Relaxed structures from a DFT study of a Si dangling bond (backed by two Ge and one Si) near the interface of HfO2/SiO2 on Si0.75Ge0.25(001) strained to Si

They can include metastable forms and reference structures, such as a clean host or a free molecule. Learned potentials proposed many of the starting structures, and made any amorphous part.

A reaction's end (FGe22H5Hf33O131Si100), relaxed in r2SCAN:
292
Lattice="10.8885 0 0 0 10.8885 0 1.0626 -0.3853 38.1647" pbc="T T T"
O 2.848 2.793 0.065
O 8.303 8.104 0.14
Si 4.069 3.876 0.221
Si 9.476 9.23 0.223
Si 1.612 1.779 0.328
Si 1.984 7.055 0.299
Si 4.05 9.39 0.274
Si 7.19 6.954 0.4
Si 7.463 1.821 0.491
Si 9.106 3.606 0.551
Ge 2.819 0.064 1.543
Si 0.234 8.12 1.534
Si 8.488 0.045 1.607
Si 5.663 2.782 1.646
Si 3.067 5.507 1.637
Ge 5.57 8.173 1.615
Ge 0.051 2.748 1.772
Ge 8.268 5.407 1.802
Si 4.276 1.381 2.956
Ge 1.552 4.205 2.998
Si 9.793 6.794 3.003
Si 1.51 9.527 2.978
Ge 7.006 9.61 2.959
Si 4.324 6.809 3.113
Si 9.741 1.276 3.166
Si 6.887 4.089 3.18
Si 5.601 0.034 4.374
Ge 2.916 2.738 4.374
Si 8.336 2.704 4.438
Si 0.194 5.495 4.447
Si 2.902 8.203 4.375
Ge 8.384 8.173 4.365
Si 5.628 5.483 4.54
Si 0.238 10.842 4.475
Si 1.568 1.368 5.811
Si 6.963 1.36 5.761
Si 4.24 4.107 5.803
Si 9.723 4.088 5.791
Si 7.027 6.838 5.839
Si 1.556 6.852 5.761
Si 4.274 9.548 5.777
Si 9.726 9.524 5.79
Si 2.951 0.043 7.171
Ge 8.342 0.005 7.153
Ge 5.6 2.715 7.152
Si 11.083 2.73 7.174
Ge 2.89 5.483 7.177
Si 8.397 5.472 7.178
Ge 11.056 8.145 7.177
Si 5.643 8.198 7.18
Si 9.722 1.371 8.541
Ge 6.987 4.118 8.548
Ge 1.557 9.566 8.549
Si 4.279 1.37 8.593
Si 1.528 4.105 8.562
Si 4.303 6.82 8.558
Si 9.711 6.797 8.608
Si 6.995 9.536 8.576
Si 5.676 0.029 9.944
Si 11.024 0 9.92
Si 2.936 2.792 9.911
Ge 8.345 2.701 9.962
Si 11.081 5.447 9.962
Si 5.62 5.467 9.954
Ge 2.949 8.176 9.966
Si 8.348 8.181 9.954
Si 1.541 1.394 11.142
Si 9.688 4.112 11.299
Si 1.548 6.805 11.338
Si 6.973 6.826 11.3
Si 4.36 9.561 11.299
Si 6.987 1.343 11.408
Si 4.297 4.112 11.368
Si 9.683 9.541 11.363
Ge 2.945 0.105 12.52
Ge 11.044 2.656 12.557
Si 2.964 5.531 12.714
Ge 8.32 5.472 12.708
Si 11.083 8.178 12.693
Si 8.324 -0.026 12.809
Si 5.648 2.73 12.775
Ge 5.67 8.188 12.759
Ge 1.552 4.069 13.897
Si 1.633 9.593 13.888
Si 4.275 1.327 14.088
Si 9.756 1.315 14.078
Si 9.732 6.845 14.091
Si 6.971 4.098 14.176
Si 4.224 6.907 14.197
Ge 7.022 9.52 14.362
Si 2.63 2.499 15.244
Si 10.907 5.208 15.246
Si 0.533 0.172 15.314
Si 8.7 2.963 15.335
Si 3.245 8.764 15.365
Si 5.041 10.413 15.414
Si 5.826 5.754 15.461
Si 8.242 7.829 15.638
O 1.556 1.373 15.755
O 9.806 4.097 15.812
O 7.051 6.747 15.899
H 0.789 5.818 16.35
O 3.062 3.299 16.588
O 8.167 2.185 16.672
O 11.176 10.24 16.719
H 5.279 -0.043 16.821
O 2.46 8.641 16.834
O 5.101 5.407 16.881
O 8.89 8.068 17.133
Si 1.263 9.356 17.692
Si 2.589 3.372 18.133
O 6.469 3.549 18.05
Si 7.851 2.711 18.17
O 1.063 3.965 18.239
O 10.025 5.899 18.168
Si 5.307 4.649 18.285
Si 9.778 7.489 18.372
O 11.209 8.242 18.391
O 9.221 3.458 18.662
O 2.682 1.893 18.752
O 3.821 4.213 18.805
Si 10.498 4.48 18.816
O 1.953 10.257 18.845
O 7.438 1.498 19.13
O 5.945 5.574 19.453
Si 2.062 0.748 19.692
O 8.994 7.729 19.799
O 0.562 1.271 20.056
O 6.662 10.065 20.145
Si 7.526 0.541 20.417
O 10.727 4.726 20.386
O 9.123 0.252 20.598
O 2.925 0.559 21.04
Si 6.388 5.183 20.966
Si 10.384 1.026 21.22
O 7.832 4.524 21.233
Si 9.195 7.984 21.392
Hf 5.998 8.792 21.477
O 5.286 4.149 21.593
O 6.387 6.655 21.671
O 10.369 8.944 21.744
O 7.072 1.204 21.81
O 3.251 5.747 21.821
Hf 9.715 4.455 21.994
O 4.147 8.22 22.039
O 10.027 2.41 22.064
O 9.321 6.573 22.244
O 7.857 8.567 22.222
O 2.855 3.13 22.325
Si 3.89 4.355 22.349
O 1.548 7.686 22.311
O 11.034 0.269 22.5
Si 3.012 7.174 22.529
O 5.389 10.269 22.739
Hf 3.15 1.022 22.95
O 11.293 4.806 23.305
Hf 0.691 9.223 23.286
Hf 7.582 6.629 23.497
O 2.582 9.943 23.45
Hf 6.579 0.838 23.699
O 4.905 1.948 23.746
O 1.589 1.801 23.889
O 3.84 4.591 24.007
O 6.471 4.998 23.974
Hf 10.434 1.526 24.122
O 8.86 4.854 24.111
O 8.408 1.97 24.167
O 3.346 7.197 24.204
O 5.879 7.607 24.2
Hf 1.847 3.817 24.329
Hf 4.436 9.183 24.288
O 11.463 7.816 24.82
Hf 10.431 6.021 24.894
O 8.734 7.444 24.947
O 10.636 10.588 24.896
Hf 5.04 5.911 25.14
O 6.219 10.135 25.055
O 3.715 0.325 25.214
Hf 7.503 3.596 25.17
O 11.001 3.064 25.414
O 1.382 5.468 25.626
O 6.582 1.659 25.707
Hf 4.544 2.186 25.881
O 2.718 2.998 26.052
O 5.588 4 26.084
Hf 2.155 7.306 26.17
O 3.715 8.76 26.19
O 6.705 6.256 26.475
O 3.761 6.013 26.664
O 8.601 9.761 26.683
O 9.791 5.983 26.768
Hf 6.813 -0.26 26.922
Hf 8.3 7.576 26.942
O 1.455 0.763 27.002
O 1.279 9.107 27.028
Hf 10.52 10.408 26.952
O 8.001 3.744 27.061
Hf 3.018 10.461 27.062
O 9.927 1.442 27.188
Hf 0.94 2.702 27.31
O 4.696 0.871 27.508
O 6.499 8.792 27.712
Hf 6.516 4.902 28.046
O 1.945 6.891 28.23
O 9.974 7.935 28.178
O 7.272 1.122 28.348
O 10.396 3.901 28.355
Hf 8.883 2.483 28.539
O 2.248 3.774 28.47
O 4.911 3.649 28.6
Hf 3.38 5.459 28.646
O 8.021 6.168 28.704
Hf 9.954 5.84 28.91
O 5.23 6.365 29.003
O 2.76 9.711 29.024
O 10.619 10.324 29.036
Hf 0.83 8.5 29.139
Hf 5.608 1.876 29.356
O 0.928 1.845 29.502
Hf 5.783 8.302 29.547
O 7.308 3.462 29.557
O 5.422 10.454 29.803
O 3.743 1.488 30.048
Hf 2.362 2.945 30.346
O 11.065 6.923 30.272
O 9.281 1.865 30.433
O 2.91 5.096 30.531
O 7.4 8.21 30.531
Hf 3.625 10.341 30.662
Hf 10.901 0.475 30.752
O 9.537 4.657 30.873
O 4.399 8.438 31.027
O 0.9 9.343 31.053
O 5.855 2.516 31.381
Hf 7.938 3.229 31.562
O 1.962 0.839 31.755
O 1.05 3.666 31.783
Si 10.568 4.472 32.096
Si 7.709 8.391 32.107
O 3.489 3.359 32.217
O 7.087 4.925 32.233
Hf 11.153 7.841 32.299
O 9.879 0.086 32.447
O 2.378 7.196 32.407
O 9.162 7.811 32.382
O 7.468 9.931 32.506
Hf 2.498 5.163 32.596
Si 4.838 2.608 32.655
O 7.784 1.682 32.78
O 11.232 5.778 32.768
O 3.246 9.827 32.836
O 6.479 7.578 32.895
O 4.291 1.118 33.034
Si 8.408 0.237 33.102
Si 2.785 0.463 33.13
O 4.706 5.929 33.064
Hf 4.042 7.928 33.102
O 9.731 3.538 33.166
Si 6.353 5.925 33.231
O 5.437 3.372 33.97
O 11.205 8.67 34.104
O 1.991 0.745 34.47
O 2.466 5.15 34.565
O 8.268 0.08 34.73
O 7.114 5.859 34.674
Si 9.973 3.425 34.857
O 11.538 2.863 35.014
O 3.382 7.584 34.965
O 9.606 4.955 35.24
O 8.749 2.542 35.412
O 3.493 2.601 35.447
O 9.22 7.478 35.415
Si 1.981 2.007 35.496
Si 5.122 2.833 35.494
Si 10.751 8.069 35.522
O 6.155 1.573 35.566
Si 8.457 6.054 35.578
Si 2.427 6.402 35.58
Si 7.769 1.268 35.706
O 11.77 6.846 35.841
F 10.405 0.801 36.843
O 5.469 3.786 36.777
O 10.891 9.091 36.801
H 11.352 0.835 36.984
O 1.899 1.311 36.993
O 2.814 5.85 37.07
O 7.915 5.906 37.108
O 10.719 3.751 37.241
H 11.01 4.668 37.179
H 5.758 9.574 37.228
O 7.902 0.861 37.254
O 3.984 7.916 37.971

A reaction's end (FGe22H5Hf33O131Si100), relaxed in r2SCAN:
292
Lattice="10.8885 0 0 0 10.8885 0 1.0626 -0.3853 38.1647" pbc="T T T"
O 2.769 2.741 0.084
O 8.334 8.141 0.133
Si 9.5 9.272 0.213
Si 1.53 1.714 0.318
Si 3.967 3.822 0.277
Si 1.989 7.041 0.305
Si 4.061 9.379 0.309
Si 7.201 7.013 0.377
Si 7.469 1.753 0.526
Si 9.129 3.496 0.682
Ge 2.79 0.036 1.55
Si 0.236 8.115 1.517
Si 5.62 2.717 1.623
Ge 5.583 8.165 1.65
Si 8.493 0.007 1.659
Ge 8.263 5.398 1.745
Si 3.032 5.488 1.672
Ge 0.089 2.697 1.852
Si 4.256 1.343 2.969
Si 9.781 6.774 2.98
Si 1.501 9.498 2.99
Ge 7.013 9.578 3.005
Si 6.872 4.064 3.128
Ge 1.555 4.184 3.052
Si 4.323 6.784 3.124
Si 9.733 1.244 3.215
Si 5.59 0.01 4.391
Ge 2.922 2.708 4.404
Si 8.314 2.695 4.435
Ge 8.39 8.134 4.385
Si 2.898 8.178 4.385
Si 5.63 5.444 4.531
Si 0.171 5.485 4.454
Si 0.238 10.807 4.502
Si 1.565 1.341 5.83
Si 6.95 1.347 5.767
Si 4.246 4.083 5.817
Si 9.707 4.071 5.795
Si 1.546 6.831 5.769
Si 7.023 6.8 5.844
Si 4.268 9.521 5.791
Si 9.724 9.492 5.811
Si 2.949 0.018 7.187
Ge 8.335 -0.013 7.154
Ge 5.598 2.695 7.171
Si 11.073 2.71 7.178
Si 8.39 5.446 7.193
Ge 2.885 5.461 7.18
Ge 11.056 8.121 7.197
Si 5.64 8.168 7.184
Si 9.715 1.35 8.546
Si 4.275 1.349 8.606
Si 1.522 4.084 8.565
Ge 6.984 4.096 8.565
Si 4.297 6.798 8.564
Si 9.707 6.774 8.62
Ge 1.554 9.544 8.564
Si 6.99 9.515 8.578
Si 11.019 -0.018 9.927
Si 2.93 2.773 9.917
Si 5.674 0.008 9.951
Ge 8.343 2.679 9.972
Si 5.614 5.448 9.963
Si 11.078 5.425 9.97
Ge 2.947 8.155 9.976
Si 8.345 8.164 9.959
Si 1.535 1.376 11.15
Si 9.686 4.092 11.306
Si 1.546 6.786 11.345
Si 6.968 6.81 11.305
Si 4.357 9.543 11.306
Si 6.985 1.322 11.415
Si 4.292 4.093 11.374
Si 9.679 9.524 11.37
Ge 2.942 0.088 12.526
Ge 11.042 2.639 12.565
Si 2.961 5.515 12.72
Ge 8.317 5.457 12.711
Si 11.081 8.163 12.698
Si 8.322 -0.043 12.817
Si 5.645 2.712 12.779
Ge 5.667 8.173 12.765
Ge 1.549 4.053 13.902
Si 1.629 9.578 13.895
Si 4.272 1.311 14.094
Si 9.754 1.3 14.085
Si 9.728 6.831 14.093
Si 6.968 4.084 14.179
Si 4.221 6.894 14.201
Ge 7.019 9.505 14.367
Si 2.628 2.486 15.248
Si 10.906 5.195 15.248
Si 0.532 0.161 15.32
Si 8.698 2.952 15.336
Si 3.243 8.751 15.371
Si 5.039 10.399 15.419
Si 5.824 5.743 15.462
Si 8.239 7.815 15.64
O 1.555 1.36 15.763
O 9.804 4.085 15.816
O 7.051 6.73 15.905
H 0.788 5.807 16.35
O 3.063 3.291 16.588
O 8.164 2.178 16.675
O 11.175 10.23 16.727
H 5.277 -0.058 16.827
O 2.461 8.632 16.843
O 5.093 5.401 16.88
O 8.89 8.062 17.133
Si 1.264 9.347 17.698
Si 2.59 3.366 18.133
O 6.473 3.555 18.052
Si 7.851 2.711 18.171
O 1.064 3.959 18.24
O 10.022 5.893 18.165
Si 5.305 4.648 18.285
Si 9.777 7.482 18.371
O 11.21 8.232 18.396
O 2.683 1.885 18.748
O 9.224 3.451 18.665
O 3.822 4.205 18.808
Si 10.499 4.475 18.814
O 1.951 10.249 18.854
O 7.431 1.5 19.13
O 5.94 5.579 19.451
Si 2.061 0.745 19.692
O 8.993 7.726 19.798
O 0.562 1.275 20.053
O 6.662 10.068 20.143
Si 7.526 0.544 20.415
O 10.73 4.729 20.384
O 9.123 0.258 20.594
O 2.923 0.563 21.041
Si 6.387 5.191 20.962
Si 10.383 1.033 21.215
O 7.832 4.534 21.23
Si 9.197 7.99 21.389
Hf 5.998 8.8 21.476
O 5.286 4.157 21.592
O 6.386 6.663 21.667
O 10.37 8.954 21.737
O 7.074 1.21 21.807
O 3.251 5.756 21.818
Hf 9.715 4.462 21.988
O 4.144 8.231 22.031
O 10.025 2.417 22.059
O 9.326 6.581 22.244
O 7.859 8.573 22.218
O 2.854 3.139 22.322
Si 3.889 4.364 22.346
O 1.547 7.695 22.308
O 11.032 0.279 22.498
Si 3.012 7.185 22.523
O 5.386 10.282 22.735
Hf 3.151 1.033 22.948
O 11.292 4.813 23.299
Hf 0.692 9.235 23.28
O 2.582 9.953 23.449
Hf 7.583 6.64 23.491
Hf 6.578 0.85 23.695
O 4.906 1.964 23.741
O 1.589 1.812 23.887
O 3.84 4.601 24.004
O 6.469 5.01 23.968
Hf 10.434 1.538 24.119
O 8.86 4.866 24.108
O 8.408 1.983 24.163
O 3.347 7.209 24.199
O 5.879 7.621 24.189
Hf 1.845 3.827 24.326
Hf 4.436 9.195 24.282
O 11.463 7.832 24.815
Hf 10.433 6.037 24.883
O 8.733 7.46 24.939
O 10.636 10.601 24.894
O 6.219 10.149 25.048
Hf 5.039 5.926 25.132
O 3.716 0.341 25.209
Hf 7.503 3.61 25.162
O 11.002 3.075 25.412
O 1.382 5.483 25.616
O 6.582 1.673 25.704
Hf 4.544 2.204 25.877
O 2.718 3.013 26.053
O 5.589 4.016 26.081
Hf 2.156 7.32 26.162
O 3.715 8.775 26.183
O 6.704 6.274 26.466
O 3.762 6.028 26.657
O 8.6 9.776 26.678
O 9.796 6.003 26.756
Hf 6.815 -0.239 26.913
Hf 8.301 7.592 26.932
Hf 10.519 10.421 26.949
O 1.455 0.778 27.004
O 1.282 9.124 27.021
O 8 3.761 27.053
Hf 3.02 10.478 27.054
O 9.926 1.456 27.185
Hf 0.942 2.718 27.31
O 4.693 0.891 27.505
O 6.49 8.814 27.698
Hf 6.514 4.92 28.037
O 1.944 6.904 28.222
O 9.979 7.957 28.166
O 7.272 1.138 28.346
O 10.396 3.92 28.345
Hf 8.881 2.504 28.525
O 2.245 3.797 28.472
O 4.909 3.667 28.598
Hf 3.383 5.476 28.64
O 8.03 6.176 28.687
Hf 9.964 5.865 28.896
O 5.232 6.389 28.99
O 2.774 9.723 29.014
O 10.62 10.343 29.034
Hf 0.839 8.523 29.129
Hf 5.606 1.888 29.358
O 0.932 1.871 29.502
Hf 5.772 8.327 29.53
O 7.3 3.473 29.55
O 5.417 10.483 29.802
O 3.738 1.508 30.051
Hf 2.368 2.973 30.349
O 11.076 6.953 30.267
O 9.286 1.901 30.425
O 2.933 5.119 30.531
O 7.403 8.203 30.487
Hf 10.902 0.501 30.746
Hf 3.615 10.364 30.663
O 9.541 4.704 30.849
O 4.406 8.467 31.026
O 0.932 9.378 31.038
O 5.85 2.524 31.393
Hf 7.938 3.25 31.54
O 1.949 0.872 31.76
O 1.057 3.724 31.77
Si 10.58 4.544 32.064
Si 7.72 8.428 32.054
O 3.497 3.383 32.231
O 7.082 4.946 32.193
O 9.182 7.881 32.349
Hf 11.176 7.894 32.293
O 9.874 0.111 32.437
O 2.397 7.226 32.411
O 7.458 9.977 32.401
Hf 2.517 5.195 32.599
Si 4.833 2.611 32.672
O 7.801 1.719 32.773
O 11.235 5.835 32.77
O 3.229 9.844 32.832
O 6.503 7.615 32.866
O 4.269 1.124 33.042
Si 8.39 0.253 33.069
Si 2.757 0.477 33.139
O 4.731 5.956 33.055
Hf 4.063 7.961 33.1
O 9.752 3.627 33.153
Si 6.376 5.963 33.191
O 5.435 3.327 34.014
O 11.252 8.763 34.078
O 1.939 0.741 34.469
O 2.482 5.195 34.561
O 7.183 5.879 34.609
O 8.179 0.021 34.68
Si 10.031 3.425 34.8
O 3.453 7.604 34.969
O 11.584 2.926 35.064
O 8.958 2.352 35.276
O 9.319 7.486 35.316
O 9.553 4.87 35.395
O 3.499 2.493 35.482
Si 5.109 2.789 35.538
Si 8.495 6.122 35.541
Si 10.811 8.16 35.5
Si 1.951 1.956 35.556
Si 2.474 6.439 35.589
Si 7.86 1.229 35.716
O 6.254 1.626 35.703
O 11.851 6.974 35.846
O 5.342 3.802 36.818
O 10.847 9.199 36.778
H 8.604 3.981 36.925
O 1.787 1.293 37.03
O 7.849 6.142 37.034
H 7.075 3.989 37.051
O 2.85 5.856 37.063
O 8.216 0.731 37.204
H 5.779 9.57 37.269
O 7.873 3.532 37.36
F 10.69 3.552 37.364
O 4.021 7.885 37.997

A reaction's end (FGe22H5Hf33O131Si100), relaxed in r2SCAN:
292
Lattice="10.8885 0 0 0 10.8885 0 1.0626 -0.3853 38.1647" pbc="T T T"
O 2.816 2.762 0.059
O 8.329 8.141 0.1
Si 9.512 9.26 0.233
Si 4.045 3.823 0.252
Si 2.013 7.041 0.323
Si 4.006 9.447 0.313
Si 1.526 1.806 0.365
Si 8.8 3.724 0.416
Si 7.494 1.702 0.532
Si 7.177 7.066 0.467
Si 0.246 8.107 1.53
Ge 2.748 0.096 1.576
Si 5.653 2.699 1.626
Ge 10.823 2.912 1.647
Si 8.524 -0.003 1.672
Si 3.073 5.483 1.664
Ge 5.54 8.253 1.654
Ge 8.216 5.46 1.861
Si 4.251 1.369 2.98
Ge 1.522 4.182 2.987
Si 9.79 6.806 3.02
Si 1.484 9.528 2.998
Ge 7.023 9.606 3.019
Si 9.767 1.368 3.118
Si 4.317 6.819 3.119
Si 6.836 4.074 3.165
Si 5.594 0.042 4.397
Ge 2.898 2.743 4.384
Si 8.321 2.721 4.422
Si 0.198 5.493 4.448
Si 2.888 8.208 4.385
Ge 8.388 8.163 4.408
Si 0.214 0.002 4.455
Si 5.603 5.475 4.544
Si 1.558 1.371 5.819
Si 6.955 1.384 5.764
Si 4.211 4.118 5.815
Si 9.709 4.097 5.787
Si 1.542 6.861 5.769
Si 4.267 9.547 5.787
Si 9.717 9.563 5.79
Si 7.016 6.819 5.85
Si 2.943 0.048 7.176
Ge 8.325 0.024 7.159
Ge 5.587 2.733 7.155
Si 11.069 2.737 7.173
Ge 2.869 5.494 7.19
Si 8.392 5.47 7.19
Si 5.634 8.193 7.185
Ge 11.046 8.172 7.172
Si 9.711 1.381 8.546
Si 4.271 1.38 8.594
Si 1.51 4.111 8.566
Ge 6.978 4.123 8.558
Si 4.292 6.824 8.566
Si 9.704 6.814 8.604
Si 6.984 9.543 8.575
Ge 1.551 9.573 8.557
Si 5.666 0.036 9.945
Si 11.015 0.008 9.923
Si 2.925 2.8 9.911
Ge 8.335 2.707 9.969
Si 5.612 5.473 9.96
Si 11.069 5.46 9.962
Ge 2.94 8.182 9.973
Si 8.339 8.192 9.953
Si 1.532 1.402 11.144
Si 9.678 4.124 11.299
Si 1.539 6.812 11.342
Si 6.965 6.837 11.3
Si 4.35 9.569 11.302
Si 6.979 1.347 11.411
Si 4.287 4.117 11.369
Si 9.674 9.55 11.365
Ge 2.935 0.113 12.521
Ge 11.036 2.667 12.556
Si 2.956 5.537 12.716
Ge 8.312 5.483 12.707
Si 11.074 8.187 12.695
Si 8.316 -0.019 12.812
Si 5.638 2.734 12.774
Ge 5.662 8.197 12.761
Ge 1.544 4.074 13.9
Si 1.626 9.6 13.89
Si 4.268 1.331 14.089
Si 9.752 1.323 14.077
Si 9.724 6.853 14.092
Si 6.965 4.105 14.17
Si 4.219 6.911 14.197
Ge 7.015 9.527 14.364
Si 2.623 2.502 15.242
Si 10.9 5.215 15.245
Si 0.528 0.18 15.315
Si 8.694 2.974 15.328
Si 3.24 8.767 15.362
Si 5.033 10.418 15.415
Si 5.824 5.758 15.457
Si 8.232 7.835 15.638
O 1.551 1.379 15.767
O 9.798 4.105 15.82
O 7.043 6.751 15.909
H 0.78 5.825 16.351
O 3.065 3.303 16.587
O 8.155 2.198 16.667
O 11.17 10.246 16.723
H 5.266 -0.039 16.825
O 2.454 8.638 16.834
O 5.104 5.398 16.879
O 8.882 8.072 17.138
Si 1.258 9.356 17.686
Si 2.589 3.375 18.127
O 6.461 3.54 18.083
Si 7.85 2.711 18.168
O 1.061 3.963 18.237
O 10.021 5.901 18.172
Si 5.302 4.649 18.285
Si 9.774 7.491 18.367
O 11.204 8.246 18.396
O 9.219 3.457 18.667
O 2.685 1.896 18.75
O 3.816 4.218 18.809
Si 10.496 4.479 18.807
O 1.952 10.254 18.844
O 7.457 1.483 19.121
O 5.938 5.581 19.453
Si 2.063 0.748 19.68
O 8.994 7.727 19.803
O 0.563 1.272 20.05
O 6.669 10.059 20.143
Si 7.534 0.536 20.41
O 10.731 4.724 20.381
O 9.127 0.242 20.61
O 2.925 0.558 21.032
Si 6.388 5.18 20.958
Si 10.391 1.021 21.215
O 7.833 4.525 21.233
Si 9.198 7.98 21.392
Hf 6.003 8.784 21.465
O 5.289 4.143 21.59
O 6.385 6.648 21.673
O 7.073 1.204 21.801
O 3.255 5.743 21.82
O 10.367 8.943 21.754
Hf 9.719 4.45 21.98
O 4.152 8.217 22.048
O 10.032 2.404 22.063
O 9.33 6.569 22.247
O 7.856 8.558 22.222
O 2.855 3.127 22.32
Si 3.893 4.349 22.342
O 1.552 7.682 22.311
O 11.052 0.269 22.495
Si 3.016 7.169 22.528
O 5.396 10.262 22.732
Hf 3.152 1.018 22.935
O 11.296 4.798 23.3
Hf 0.7 9.223 23.283
O 2.592 9.942 23.448
Hf 7.583 6.62 23.489
Hf 6.583 0.832 23.687
O 4.907 1.941 23.739
O 1.599 1.797 23.892
O 3.845 4.582 24.002
O 6.472 4.989 23.972
Hf 10.442 1.525 24.113
O 8.863 4.849 24.109
O 8.414 1.962 24.163
O 3.349 7.188 24.204
O 5.882 7.597 24.2
Hf 1.851 3.812 24.323
Hf 4.445 9.175 24.279
O 11.47 7.818 24.82
Hf 10.438 6.022 24.876
O 8.736 7.441 24.939
O 10.646 10.587 24.893
O 6.228 10.128 25.046
Hf 5.041 5.905 25.135
O 3.725 0.318 25.22
Hf 7.509 3.589 25.158
O 11.008 3.056 25.413
O 1.386 5.465 25.616
O 6.585 1.653 25.7
Hf 4.548 2.181 25.871
O 2.724 2.997 26.055
O 5.596 3.995 26.085
Hf 2.162 7.298 26.163
O 3.723 8.752 26.185
O 6.706 6.257 26.471
O 3.765 6.003 26.664
O 8.613 9.755 26.674
O 9.803 5.985 26.754
Hf 6.827 -0.263 26.908
Hf 8.307 7.57 26.93
Hf 10.532 10.4 26.943
O 1.468 0.756 27.012
O 1.292 9.102 27.028
O 8.007 3.74 27.051
Hf 3.033 10.454 27.058
O 9.938 1.433 27.185
Hf 0.952 2.697 27.306
O 4.701 0.875 27.509
O 6.509 8.796 27.709
Hf 6.516 4.898 28.031
O 1.943 6.876 28.226
O 9.985 7.934 28.171
O 7.279 1.115 28.341
O 10.403 3.899 28.344
Hf 8.888 2.483 28.515
O 2.251 3.768 28.48
O 4.911 3.65 28.602
Hf 3.385 5.45 28.645
O 8.037 6.148 28.686
Hf 9.972 5.845 28.89
O 5.232 6.367 28.996
O 2.791 9.69 29.022
O 10.629 10.319 29.033
Hf 0.847 8.498 29.13
Hf 5.606 1.864 29.347
O 0.935 1.85 29.509
O 7.302 3.447 29.542
Hf 5.781 8.298 29.537
O 5.428 10.459 29.808
O 3.742 1.484 30.049
O 11.079 6.931 30.273
O 9.292 1.881 30.419
Hf 2.371 2.945 30.358
O 2.927 5.089 30.54
O 7.395 8.128 30.517
Hf 10.909 0.477 30.741
Hf 3.631 10.339 30.669
O 9.544 4.676 30.855
O 4.432 8.445 31.048
O 0.941 9.356 31.04
O 5.851 2.506 31.386
Hf 7.929 3.218 31.518
O 1.958 0.848 31.759
O 1.053 3.685 31.797
Si 10.587 4.53 32.064
Si 7.733 8.382 32.074
O 3.504 3.357 32.243
O 7.092 4.921 32.189
Hf 11.193 7.873 32.296
O 9.886 0.087 32.438
O 2.413 7.195 32.413
O 9.2 7.849 32.364
O 7.469 9.937 32.39
Hf 2.524 5.165 32.613
O 7.81 1.682 32.746
Si 4.846 2.586 32.676
O 11.244 5.815 32.774
O 3.229 9.817 32.84
O 6.543 7.573 32.93
O 4.285 1.093 33.028
Si 8.395 0.218 33.057
Si 2.77 0.456 33.137
O 4.753 5.929 33.094
Hf 4.069 7.938 33.116
O 9.739 3.647 33.181
Si 6.397 5.918 33.21
O 5.463 3.3 34.008
O 11.25 8.723 34.093
O 1.952 0.735 34.462
O 2.465 5.168 34.574
O 7.262 5.77 34.613
O 8.188 -0.019 34.667
Si 10.019 3.298 34.769
O 3.432 7.585 34.97
O 11.539 2.845 35.139
O 8.852 2.35 35.223
O 9.322 7.444 35.351
O 3.511 2.508 35.463
Si 5.137 2.778 35.546
O 9.707 4.847 35.486
Si 10.824 8.139 35.525
Si 1.99 1.917 35.582
Si 8.472 6.121 35.608
Si 2.472 6.414 35.607
Si 7.82 1.168 35.712
O 6.223 1.554 35.675
O 11.831 6.92 35.856
H 10.247 4.77 36.38
O 5.448 3.773 36.8
O 10.865 9.18 36.785
O 1.844 1.254 37.037
O 2.873 5.856 37.072
O 7.88 6.059 37.106
O 8.187 0.706 37.196
H 5.72 9.627 37.263
F 10.911 4.16 37.445
H 8.03 4.343 37.427
O 8.501 3.506 37.521
O 4 7.917 37.996
